Relaxed structures: La0.5Y0.5LuO3/La0.5Bi0.5In0.5Lu0.5O3 on La0.5Bi0.5In0.5Lu0.5O3(001)

Each layer is strained to the substrate's lattice, and an alloy is one ordered cell. In a superlattice, the layers' middles were held while the interfaces relaxed.

Bulk La0.5Y0.5LuO3, strained in its (001) plane, started from a⁻a⁻c⁺ tilts (La0.5Y0.5LuO3), relaxed in r2SCAN:
{"group": "P2_1/m", "cell": {"a": 5.857, "b": 8.256, "c": 5.857, "beta": 90.0}, "sites": [["La", "2e", 0.4918, 0.25, 0.0481], ["Lu", "2a", 0, 0, 0], ["Lu", "2d", 0.5, 0, 0.5], ["O", "2e", 0.1164, 0.75, 0.0762], ["O", "2e", 0.3563, 0.75, 0.5491], ["O", "4f", 0.1867, 0.0729, 0.3148], ["O", "4f", 0.3097, 0.0617, 0.8095], ["Y", "2e", 0.013, 0.25, 0.5468]]}

Bulk La0.5Y0.5LuO3, strained in its (001) plane, started from a⁻a⁻c⁻ tilts (La0.5Y0.5LuO3), relaxed in r2SCAN:
{"group": "Pmma", "cell": {"a": 8.409, "b": 5.857, "c": 5.857}, "sites": [["La", "2e", 0.25, 0, 0.5249], ["Lu", "2a", 0, 0, 0], ["Lu", "2d", 0, 0.5, 0.5], ["O", "2e", 0.25, 0, 0.1322], ["O", "2f", 0.25, 0.5, 0.3428], ["O", "8l", 0.0821, 0.2556, 0.7544], ["Y", "2f", 0.25, 0.5, 0.9571]]}

Bulk La0.5Bi0.5In0.5Lu0.5O3, strained in its (001) plane, started from a⁻a⁻c⁻ tilts (La0.5Bi0.5In0.5Lu0.5O3), relaxed in r2SCAN:
{"group": "P-1", "cell": {"a": 5.857, "b": 5.857, "c": 8.476, "alpha": 90.17, "beta": 90.47, "gamma": 90.0}, "sites": [["Bi", "2i", 0.0102, 0.5681, 0.7782], ["In", "1a", 0, 0, 0], ["In", "1h", 0.5, 0.5, 0.5], ["La", "2i", 0.4953, 0.0129, 0.2724], ["Lu", "1b", 0, 0, 0.5], ["Lu", "1e", 0.5, 0.5, 0], ["O", "2i", 0.098, 0.9541, 0.7546], ["O", "2i", 0.1739, 0.6821, 0.0246], ["O", "2i", 0.2273, 0.2768, 0.427], ["O", "2i", 0.299, 0.1958, 0.0657], ["O", "2i", 0.3129, 0.8084, 0.4701], ["O", "2i", 0.3914, 0.4733, 0.7499]]}

A superlattice of the two layers (6 Bi, 6 In, 12 La, 18 Lu, 72 O and 6 Y atoms), relaxed in r2SCAN:
120
Lattice="5.857 0 0 0 5.857 0 0.041 0.0683 49.6593" pbc="T T T"
O 3.926 0.994 0.388
O 4.767 4.01 0.528
O 0.651 0.203 2.042
Bi 5.814 2.772 2.024
O 2.172 3.185 2.074
La 2.961 5.59 2.115
O 4.731 4.05 3.533
O 3.969 1.085 3.768
Lu 0.008 0.01 4.144
In 2.945 2.931 4.149
O 1.889 4.761 4.545
O 1.154 1.81 4.747
La 2.911 0.27 6.212
O 3.714 2.703 6.215
Bi 0.093 3.127 6.233
O 5.216 5.627 6.239
O 1.113 1.835 7.734
O 1.865 4.8 7.871
In 0.015 0.025 8.3
Lu 2.943 2.953 8.3
O 4.022 1.107 8.73
O 4.774 4.072 8.867
O 0.674 0.273 10.358
Bi 5.8 2.777 10.362
O 2.177 3.202 10.384
La 2.977 5.633 10.388
O 4.742 4.085 11.851
O 3.997 1.133 12.056
Lu 0.022 0.037 12.451
In 2.951 2.966 12.451
O 1.905 4.798 12.845
O 1.16 1.846 13.05
La 2.925 0.298 14.513
O 3.725 2.729 14.517
Bi 0.102 3.154 14.539
O 5.228 5.659 14.543
O 1.126 1.858 16.032
O 1.88 4.823 16.167
In 0.028 0.046 16.594
Lu 2.958 2.977 16.595
O 4.034 1.129 17.018
O 4.789 4.091 17.155
O 0.685 0.298 18.646
Bi 5.815 2.79 18.651
O 2.188 3.226 18.675
La 2.986 5.657 18.672
O 4.75 4.109 20.132
O 4.011 1.164 20.332
Lu 0.029 0.046 20.738
In 2.968 2.996 20.737
O 1.925 4.829 21.127
O 1.16 1.877 21.31
La 2.945 0.341 22.77
O 3.75 2.737 22.811
Bi 0.112 3.124 22.817
O 5.24 5.733 22.826
O 1.184 1.899 24.28
O 2.035 4.948 24.528
Lu 2.989 3.023 24.947
Lu 0.077 5.881 24.915
O 4.224 1.298 25.492
O 4.815 4.117 25.531
O 0.766 0.515 26.97
Y 5.773 2.68 26.994
O 2.117 3.27 26.961
La 3.042 5.669 26.951
O 4.793 4.105 28.429
O 4.142 1.238 28.488
Lu 0.057 0.064 29.022
Lu 2.96 3.008 29.018
O 1.88 4.833 29.522
O 1.138 1.922 29.631
La 2.927 0.355 31.092
O 3.808 2.709 31.087
Y 0.108 3.267 31.091
O 5.222 5.48 31.085
O 1.135 1.912 32.544
O 1.855 4.809 32.637
Lu 0.041 0.068 33.146
Lu 2.97 2.997 33.146
O 4.084 1.184 33.656
O 4.805 4.081 33.749
O 0.723 0.514 35.211
Y 5.822 2.723 35.211
O 2.128 3.284 35.211
La 3.017 5.643 35.211
O 4.805 4.081 36.673
O 4.084 1.184 36.765
Lu 0.041 0.068 37.275
Lu 2.97 2.997 37.275
O 1.855 4.809 37.784
O 1.135 1.912 37.877
La 2.922 0.35 39.339
O 3.811 2.709 39.339
Y 0.117 3.271 39.339
O 5.216 5.479 39.339
O 1.135 1.912 40.796
O 1.851 4.81 40.893
Lu 0.043 0.074 41.408
Lu 2.961 2.998 41.408
O 4.089 1.194 41.918
O 4.792 4.093 42.015
O 0.731 0.529 43.473
Y 5.798 2.731 43.475
O 2.116 3.287 43.474
La 3.023 5.646 43.475
O 4.798 4.109 44.939
O 4.115 1.224 44.993
Lu 0.048 0.09 45.535
Lu 2.965 3 45.536
O 1.87 4.831 46.022
O 1.15 1.919 46.19
La 2.906 0.328 47.622
O 3.806 2.723 47.602
Y 0.127 3.306 47.639
O 5.21 5.496 47.6
O 1.115 1.876 49.108
O 1.737 4.699 49.081
In 5.875 0.091 49.641
Lu 2.961 2.967 49.62
